Relaxed structures: amorphous Sb26Ge18S56

A learned potential made each cell by melting and quenching, and DFT then relaxed it at 0 K.

A cell of the glass, with its volume free (18 Ge, 56 S and 26 Sb atoms), relaxed in r2SCAN+rVV10:
100
Lattice="13.9966 0 0 0 13.9966 0 0 0 13.9966" pbc="T T T"
S 1.043 5.264 0.046
S 4.76 2.854 0.298
Sb 9.387 11.258 0.496
S 7.766 5.666 0.768
S 8.454 0.648 0.88
S 0.829 9.269 0.96
Sb 6.789 12.658 1.169
S 8.609 9.082 1.331
S 1.129 13.125 1.424
Ge 3.021 8.974 1.519
S 1.318 2.487 1.841
S 10.912 3.55 1.788
Sb 4.566 5.872 1.972
S 12.071 11.668 1.988
Sb 12.916 0.006 2.199
Ge 3.541 2.66 2.151
Sb 12.062 5.777 2.257
S 2.571 7.12 2.646
S 3.922 0.505 2.705
Sb 6.265 9.973 2.888
S 3.814 10.537 2.874
Sb 13.868 10.559 3.334
Ge 6.086 0.012 3.403
S 7.533 3.606 3.448
Ge 9.734 4.035 3.609
S 12.375 8.613 3.572
S 4.049 4.141 3.686
S 10.102 6.231 3.722
Sb 6.493 7.189 3.751
S 10.136 13.846 3.885
Sb 10.1 11.471 4.584
Ge 7.253 1.781 4.703
Sb 2.023 12.724 5.017
S 5.532 12.658 5.126
Sb 13.371 13.893 5.14
S 1.523 8.915 5.164
Ge 13.532 7.87 5.354
S 10.608 3.161 5.484
S 8.889 8.621 5.507
S 12.516 11.579 5.478
S 13.732 5.716 5.551
S 4.994 7.902 5.599
Sb 9.495 1.045 5.973
S 5.751 2.194 6.342
Ge 4.845 0.175 6.645
Sb 7.275 10.16 6.551
S 2.644 0.444 6.662
S 7.435 5.439 6.8
S 9.077 11.936 6.752
Sb 1.326 10.64 6.979
S 12.423 8.497 7.18
Ge 5.583 6.567 7.293
Sb 9.276 7.002 7.37
S 4.132 4.887 7.549
S 3.696 10.347 7.673
Sb 12.972 6.224 7.993
S 1.502 3.41 8.463
S 1.204 7.17 8.637
S 5.56 13.403 8.632
Ge 2.48 5.378 8.941
Sb 7.858 8.834 9.142
S 5.708 7.64 9.224
Ge 3.968 11.905 9.229
S 8.094 2.803 9.395
Sb 13.825 12.119 9.499
S 9.079 13.748 9.732
S 13.173 1.332 9.784
S 10.997 10.876 9.75
S 2.176 12.989 9.955
Ge 8.295 5.139 10.103
Ge 5.797 2.724 10.249
S 11.427 7.397 10.181
Ge 0.541 2.98 10.407
S 0.208 9.928 10.644
Sb 9.871 1.798 10.934
S 13.271 4.724 10.929
S 5.172 10.957 10.896
Ge 12.068 9.295 10.983
S 3.041 5.549 11.081
Ge 9.957 12.292 11.122
S 6.311 4.771 11.53
Sb 13.535 13.973 11.818
S 6.225 0.922 11.898
Sb 0.834 6.39 11.858
Sb 3.298 9.642 11.855
S 1.988 2.301 11.995
S 9.713 4.682 11.968
S 8.322 11.274 12.261
S 11.193 13.448 12.592
Ge 8.075 1.669 12.981
Ge 7.843 4.136 13.128
S 11.733 9.389 13.23
S 2.81 11.633 13.159
S 12.748 2.243 13.429
Sb 8.685 7.505 13.354
Sb 11.475 6.875 13.519
Ge 0.724 3.074 13.726
Sb 4.556 0.408 13.84
S 4.403 8.482 13.795
Sb 0.447 11.466 13.751

A cell of the glass, with its volume free (18 Ge, 56 S and 26 Sb atoms), relaxed in r2SCAN+rVV10:
100
Lattice="14.0898 0 0 0 14.0898 0 0 0 14.0898" pbc="T T T"
Sb 9.38 5.279 0.166
Ge 5.906 10.621 0.173
Ge 13.286 10.638 0.163
Ge 0.211 0.139 0.396
S 12.325 6.599 0.466
Ge 12.253 1.469 0.692
Sb 6.546 13.16 0.699
S 7.79 9.583 0.905
S 4.173 13.649 0.922
S 0.869 9.391 0.995
S 4.127 9.925 1.338
S 5.61 6.465 1.397
S 11.987 11.37 1.731
S 3.813 3.128 1.783
S 13.326 3.116 1.827
Sb 0.234 7.225 1.816
Sb 10.227 0.218 1.923
Sb 6.264 2.654 1.984
Ge 7.142 7.874 2.185
Sb 10.732 8.999 2.471
S 0.987 13.974 2.528
S 9.562 2.531 2.574
S 8.986 6.904 2.875
Ge 0.123 1.783 3.356
Ge 4.673 10.191 3.465
S 12.569 7.628 3.587
Sb 6.592 4.846 3.903
S 5.649 12.131 3.919
Ge 3.504 2.987 3.955
S 6.141 8.583 4.111
Sb 7.979 11.189 4.297
S 4.394 0.973 4.412
Sb 11.427 13.156 4.412
S 2.738 10.003 4.523
S 8.845 13.508 4.516
S 1.383 3.16 4.6
S 11.117 4.763 4.668
S 10.588 9.91 4.734
S 12.776 1.24 4.973
Sb 10.112 2.529 4.969
S 4.404 4.756 4.962
S 7.716 3.227 5.62
Ge 12.887 8.959 5.625
S 0.929 7.325 5.987
Sb 3.316 8.071 6.025
Sb 1.602 14.041 6.309
Sb 5.387 0.462 6.619
S 0.196 12.02 6.629
S 7.456 10.905 6.705
Ge 11.764 5.076 6.764
Sb 8.171 7.103 6.765
S 10.921 13.619 7.006
S 11.581 7.324 7.055
S 13.751 4.331 7.303
Ge 8.252 4.516 7.513
S 5.83 7.013 7.575
S 3.504 13.263 7.609
S 4.939 2.629 7.671
Sb 9.632 10.594 7.795
Ge 12.888 13.232 7.884
S 10.386 3.931 8.092
S 3.18 9.291 8.142
S 0.086 1.009 8.164
S 2.918 5.405 8.254
Sb 0.705 6.342 8.298
Sb 5.593 9.137 8.783
Sb 6.871 2.858 9.178
Sb 8.841 8.232 9.306
Ge 11.579 8.254 9.351
S 12.619 12.11 9.805
S 10.418 1.081 9.904
S 8.941 11.697 9.906
Sb 3.372 3.788 10.195
S 5.813 4.621 10.415
Ge 10.656 12.991 10.419
S 0.498 3.661 10.55
Sb 0.812 1.135 10.641
S 5.193 11.828 10.626
S 11.751 6.295 10.886
Sb 2.762 12.307 11.014
S 5.378 8.124 11.065
Sb 9.32 5.563 11.362
S 4.973 1.409 12.004
Ge 4.915 10.038 12.044
Sb 6.971 14.073 12.021
Ge 10.256 1.309 12.122
S 0.839 6.998 12.062
S 2.705 10.227 12.304
S 3.319 4.871 12.436
S 12.269 9.632 12.465
Ge 12.835 7.472 12.552
S 10.516 13.218 12.658
Sb 0.939 4.601 12.795
Ge 3.467 0.017 12.942
S 8.291 1.994 12.873
S 11.828 2.66 12.908
S 8.869 7.337 12.931
S 0.27 12.347 13.242
S 1.727 1.444 13.39
Sb 6.567 4.662 14.001

A cell of the glass, with its volume free (18 Ge, 56 S and 26 Sb atoms), relaxed in r2SCAN+rVV10:
100
Lattice="14.0439 0 0 0 14.0439 0 0 0 14.0439" pbc="T T T"
S 3.969 10.486 0.204
S 5.488 0.971 0.339
S 13.399 7.587 0.425
Sb 0.931 5.577 0.535
S 13.131 2.625 0.612
Sb 9.922 11.726 0.896
S 2.794 7.126 0.967
Sb 13.825 0.288 1.068
Sb 7.167 8.749 1.154
S 10.432 4.787 1.578
S 6.67 3.902 1.806
S 0.988 10.208 1.86
Ge 6.622 1.718 2.085
Ge 3.109 10.741 2.25
S 11.654 13.959 2.186
S 8.775 1.176 2.354
Sb 9.621 7.962 2.396
S 6.625 12.048 2.356
S 2.974 3.953 2.67
Sb 12.185 3.155 2.852
S 3.062 12.888 2.881
Sb 8.717 4.294 3.198
S 13.61 5.185 3.375
S 7.897 6.598 3.433
S 4.179 9.349 3.622
Sb 4.403 5.676 3.744
Ge 5.126 13.082 3.702
S 0.297 1.789 3.943
S 8.879 9.82 3.921
S 5.525 1.22 3.978
Ge 1.177 3.767 4.033
S 12.284 11.094 3.996
Sb 2.461 7.763 4.417
Ge 11.469 13.205 4.367
Sb 8.819 0.025 4.621
S 11.715 7.871 5.097
Ge 10.77 9.903 5.076
S 5.019 12.222 5.727
S 9.838 1.611 6.039
Sb 4.142 3.748 5.956
S 1.724 4.3 6.153
S 11.028 4.647 6.196
Sb 7.357 11.599 6.379
S 3.753 7.913 6.528
Sb 12.497 0.188 6.634
Ge 10.574 6.775 6.678
S 1.579 11.019 6.686
Sb 1.315 13.459 6.654
S 8.392 6.746 6.78
Sb 8.695 4.175 6.894
S 10.194 10.641 7.062
S 0.334 7.991 7.502
S 6.65 9.539 7.479
Ge 12.089 11.757 7.776
S 5.018 5.1 7.895
Sb 2.515 6.592 8.154
Ge 0.213 10.425 8.464
S 7.726 12.909 8.558
S 10.992 7.522 8.776
S 4.229 13.187 8.821
Sb 4.002 10.183 8.972
S 6.502 2.045 9.112
S 13.625 4.923 9.052
Ge 13.128 7.107 9.105
S 0.637 13.606 9.075
S 9.504 4.24 9.253
S 2.931 2.625 9.487
Ge 7.69 9.662 9.544
Ge 4.937 3.604 9.621
Sb 7.277 7.013 9.932
S 11.213 11.939 9.882
S 3.472 7.892 10.04
Ge 2.469 12.985 10.176
Ge 8.234 2.778 10.325
Ge 9.003 11.782 10.327
Ge 6.074 13.022 10.324
S 9.673 1.115 10.708
S 5.825 10.555 10.726
S 2.37 10.854 10.757
S 13.723 8.167 10.98
Ge 13.927 4.484 11.206
S -0.001 2.262 11.254
Sb 2.397 2.299 11.897
S 1.678 5.47 12.085
Sb 9.096 6.256 12.057
Sb 5.403 7.28 12.06
Sb 5.172 4.364 12.18
S 2.667 13.918 12.188
S 7.514 3.565 12.315
S 12.105 5.02 12.37
Ge 12.379 7.255 12.511
S 10.437 8.307 12.521
Sb 12.559 13.58 12.57
Sb 10.242 1.319 13.106
S 11.782 11.39 13.413
S 8.784 13.341 13.444
S 8.058 10.395 13.603
S 7.293 6.677 13.813
Sb 1.835 9.127 13.845
Sb 6.233 12.671 14.007

A cell of the glass, with its volume free (18 Ge, 56 S and 26 Sb atoms), relaxed in r2SCAN+rVV10:
100
Lattice="14.0443 0 0 0 14.0443 0 0 0 14.0443" pbc="T T T"
Sb 9.801 6.481 0.045
S 7.913 8.29 0.059
Sb 4.788 7.01 0.159
Sb 4.372 9.866 0.337
Ge 8.615 1.57 0.361
S 1.132 2.129 0.647
Ge 1.974 8.856 0.775
S 1.876 12.665 0.795
Sb 13.361 6.293 0.896
S 10.757 1.397 0.953
Sb 3.479 2.483 1.311
S 12.75 10.69 1.451
S 5.409 12.864 1.516
Ge 11.243 3.464 1.664
S 11.41 7.43 1.72
Sb 8.126 10.923 1.902
S 7.136 2.037 1.987
S 2.75 4.463 2.499
S 12.919 13.85 2.588
Ge 6.752 0.003 2.831
S 1.039 8.122 2.754
Ge 1.018 13.291 2.803
S 9.626 4.435 2.864
Sb 5.391 10.768 2.9
S 13.061 3.478 2.952
Ge 13.932 9.976 3.179
S 9.619 9.516 3.287
S 8.617 12.938 3.28
S 5.356 6.465 3.769
S 1.466 11.409 3.9
S 2.173 0.693 4.041
Ge 12.715 1.544 4.06
Sb 4.25 4.376 4.442
S 5.682 0.462 4.718
S 10.575 1.312 4.732
Ge 9.746 3.426 4.93
Sb 11.599 11.871 4.892
S 12.739 9.637 5.022
Sb 11.735 6.542 5.211
Ge 9.006 9.432 5.422
S 2.319 5.506 5.527
Sb 7.005 6.474 5.604
S 6.843 9.095 5.632
S 7.759 3.473 5.717
Sb 0.583 1.253 5.862
Sb 6.076 12.365 5.857
S 3.288 8.833 6.134
S 11.296 4.378 6.292
S 9.886 7.651 6.471
S 9.816 11.252 6.555
S 3.798 12.271 6.798
S 4.082 1.927 6.851
Sb 13.647 12.747 6.859
Ge 3.378 6.781 7.03
S 13.364 7.111 6.993
S 5.418 5.959 7.477
Ge 3.707 10.258 7.825
S 7.211 13.474 7.88
Sb 0.403 5.031 8.037
Sb 11.467 0.087 8.205
Sb 6.066 1.806 8.293
Ge 2.599 2.745 8.41
S 5.679 9.759 8.741
S 2.182 6.527 8.887
S 1.967 0.539 9.122
Sb 11.634 7.131 9.191
S 2.004 10.24 9.233
S 12.559 9.464 9.287
S 12.592 1.962 9.368
Sb 10.46 10.616 9.608
S 8.048 4.569 9.729
Sb 5.423 13.38 9.671
S 4.327 3.43 9.984
S 8.815 1.181 10.204
S 13.268 5.603 10.168
S 11.542 12.694 10.22
S 8.394 8.097 10.365
Ge 0.402 1.295 10.455
Ge 5.134 9.604 10.938
Sb 9.699 3.28 11.071
Sb 4.851 6.956 11.316
S 1.079 3.231 11.399
Sb 2.921 10.967 11.441
Sb 6.836 0.938 11.647
Sb 7.566 6.093 11.557
Ge 3.252 2.762 11.779
S 6.799 10.923 11.907
Ge 11.172 7.709 11.974
S 13.938 13.865 12.083
Ge 8.317 9.366 12.213
S 10.519 10.006 12.272
S 3.535 0.605 12.413
S 13.373 7.756 12.79
S 8.324 3.436 13.188
S 8.173 13.725 13.342
S 4.161 3.927 13.42
Ge 1.548 0.351 13.459
Sb 0.079 10.159 13.45
S 11.885 4.501 13.798
S 2.309 6.885 13.818

A cell of the glass, with its volume free (18 Ge, 56 S and 26 Sb atoms), relaxed in r2SCAN+rVV10:
100
Lattice="14.1271 0 0 0 14.1271 0 0 0 14.1271" pbc="T T T"
S 8.241 3.525 0.049
Sb 0.807 13.012 0.023
S 12.793 10.548 0.116
Sb 7.031 13.089 0.076
Sb 10.665 4.159 0.256
Sb 1.315 1.695 0.629
Ge 11.133 9.077 0.647
S 12.081 7.11 0.699
S 4.639 13.715 0.655
S 11.387 1.848 0.776
S 14.016 4.497 0.997
Sb 4.474 10.345 1.013
S 6.873 10.84 1.128
S 1.512 7.712 1.564
S 5.21 8.056 1.583
S 7.963 0.224 1.924
S 13.422 13.824 1.866
Sb 4.683 1.561 2.316
S 8.398 6.399 2.414
S 10.062 9.869 2.445
S 1.465 11.092 2.46
S 3.952 5.085 2.647
Ge 3.406 7.264 2.652
S 2.327 1.288 2.842
Sb 9.858 12.996 2.928
Sb 10.111 4.686 3.064
Sb 12.08 6.808 3.221
Sb 0.337 5.134 3.33
Ge 0.104 12.53 3.469
Sb 3.637 11.392 3.68
Sb 9.189 8.117 3.982
S 10.686 0.929 4.101
S 13.254 3.157 4.286
S 5.173 0.22 4.408
Sb 6.824 9.77 4.404
S 12.473 11.56 4.538
S 6.654 3.749 4.789
Ge 4.703 4.82 4.765
Ge 3.125 7.792 5.04
Sb 8.065 12.28 5.067
S 1.037 13.454 5.285
S 2.985 9.915 5.576
S 3.372 3.308 5.695
S 4.995 6.78 5.802
Sb 5.432 1.959 6.068
S 11.931 6.134 6.096
Ge 12.67 4.012 6.244
S 1.585 6.589 6.181
Ge 10.607 0.979 6.292
Ge 13.413 12.511 6.325
Sb 13.649 7.934 6.435
Sb 9.778 10.718 6.733
S 10.702 3.13 6.881
Sb 7.256 9.422 7.275
S 12.356 0.05 7.421
S 8.741 0.35 7.362
S 5.749 11.396 7.479
S 0.128 3.794 7.759
S 13.749 10.952 7.855
S 8.725 5.829 8.251
Sb 7.826 3.538 8.374
S 2.649 12.534 8.431
S 5.543 4.377 8.497
S 2.805 8.966 8.852
Sb 9.9 12.772 8.859
Sb 3.386 0.58 9.388
Sb 13.491 7.789 9.354
S 5.817 0.254 9.474
Ge 13.583 5.096 9.499
S 11.045 8.006 9.476
Ge 6.131 12.161 9.514
S 2.902 5.5 9.806
Ge 10.181 6.014 9.9
S 5.964 7.629 9.983
Ge 2.959 10.937 9.983
Sb 13.928 12.437 9.978
S 11.589 4.344 10.268
Ge 3.768 7.557 10.278
S 8.117 11.841 10.375
Ge 4.553 3.845 10.467
S 11.919 11.082 10.587
S 8.188 2.808 10.72
S 4.85 11.203 11.117
Ge 1.109 4.605 11.304
S 1.2 10.918 11.341
S 2.799 0.219 11.702
S 9.046 6.295 11.884
Ge 7.873 4.416 12.202
S 0.378 6.582 12.273
S 13.544 0.077 12.358
S 5.684 5.042 12.439
Sb 6.105 7.556 12.426
S 3.644 7.99 12.465
Sb 11.261 0.92 12.663
Ge 11.301 11.185 12.719
Ge 4.646 1.221 12.754
S 9.846 9.51 12.964
S 10.148 12.97 13.404
S 3.452 2.755 14.01
Sb 1.77 5.796 14.094

A cell of the glass, with its volume free (18 Ge, 56 S and 26 Sb atoms), relaxed in r2SCAN+rVV10:
100
Lattice="14.0219 0 0 0 14.0219 0 0 0 14.0219" pbc="T T T"
S 12.951 5.697 0.145
S 6.002 13.036 0.247
S 1.925 1.102 0.385
S 9.513 5.022 0.48
S 13.75 9.342 0.719
Sb 8.774 10.495 0.792
Ge 0.489 7.237 0.905
S 2.709 11.499 0.901
S 6.135 5.301 1.045
Ge 11.616 9.007 1.203
Sb 0.339 2.683 1.474
Ge 11.306 5.49 1.623
Ge 1.856 13.375 1.739
Sb 3.83 4.544 1.857
Sb 5.082 9.246 2
S 10.86 10.849 2.139
S 13.754 12.725 2.083
S 10.925 0.53 2.288
S 4.803 2.326 2.409
Ge 8.113 4.994 2.447
Sb 7.762 8.424 2.544
Sb 5.542 12.121 2.519
S 8.081 2.564 2.588
Ge 13.096 0.716 2.826
S 11.282 7.402 2.826
S 7.988 12.285 2.911
S 1.252 7.016 3.024
S 11.648 4.009 3.332
Ge 10.107 2.296 3.378
S 1.652 3.414 3.536
S 2.642 13.774 3.826
Ge 3.246 1.92 3.923
S 4.446 5.673 4.444
Sb 8.395 10.407 4.542
Sb 13.557 7.146 4.764
Sb 0.966 11.039 4.763
S 13.359 1.09 4.996
S 13.042 9.527 5.085
Sb 3.895 7.895 5.398
S 6.062 10.418 5.398
S 9.948 1.704 5.504
Sb 7.506 1.967 5.654
S 7.571 4.512 5.873
S 3.963 2.262 6.006
Ge 13.726 13.136 6.04
Ge 4.217 4.52 6.402
S 1.61 7.3 6.395
S 9.181 7.707 6.533
S 2.437 10.611 6.687
Sb 9.894 5.391 6.796
S 0.677 3.757 6.892
S 11.715 12.82 6.95
S 5.096 13.388 7.076
Ge 6.202 11.421 7.444
Ge 2.14 5.358 7.464
S 1.188 13.99 7.487
S 8.404 11.812 7.556
Sb 5.452 7.663 7.978
S 7.802 1.632 8.135
S 11.637 2.549 8.119
Sb 6.218 4.713 8.061
Sb 11.998 10.69 8.162
S 12.527 6.177 8.375
Ge 13.225 4.055 8.483
Sb 2.138 12.083 8.64
Ge 5.903 0.616 8.746
Ge 8.319 7.71 8.762
S 5.185 10.303 8.974
S 9.066 5.421 9.077
S 4.366 1.994 9.582
S 1.876 5.865 9.644
Sb 0.806 8.305 9.581
S 14.02 11.104 9.619
S 10.633 8.345 9.787
Sb 8.829 12.891 9.764
Ge 11.984 2.059 10.295
S 12.779 14.006 10.308
Sb 4.604 6.188 10.407
S 6.502 13.4 10.511
S 13.651 3.565 10.625
Sb 11.675 6.315 10.746
Sb 10.989 10.45 11.018
S 8.575 10.811 11.035
S 9.998 2.497 11.144
S 2.375 9.452 11.133
S 13.522 7.713 11.559
S 6.833 6.233 11.718
Sb 4.82 1.621 12.023
Ge 3.576 7.914 12.236
S 7.075 2.507 12.413
S 4.002 3.933 12.665
Sb 12.761 13.435 12.695
Ge 6.183 4.513 12.916
Sb 4.209 11.987 12.973
S 10.32 13.23 12.981
Sb 5.579 9.44 13.194
S 12.629 1.817 13.349
Sb 10.12 1.655 13.476
S 10.226 8.649 13.564
S 2.331 6.666 13.783
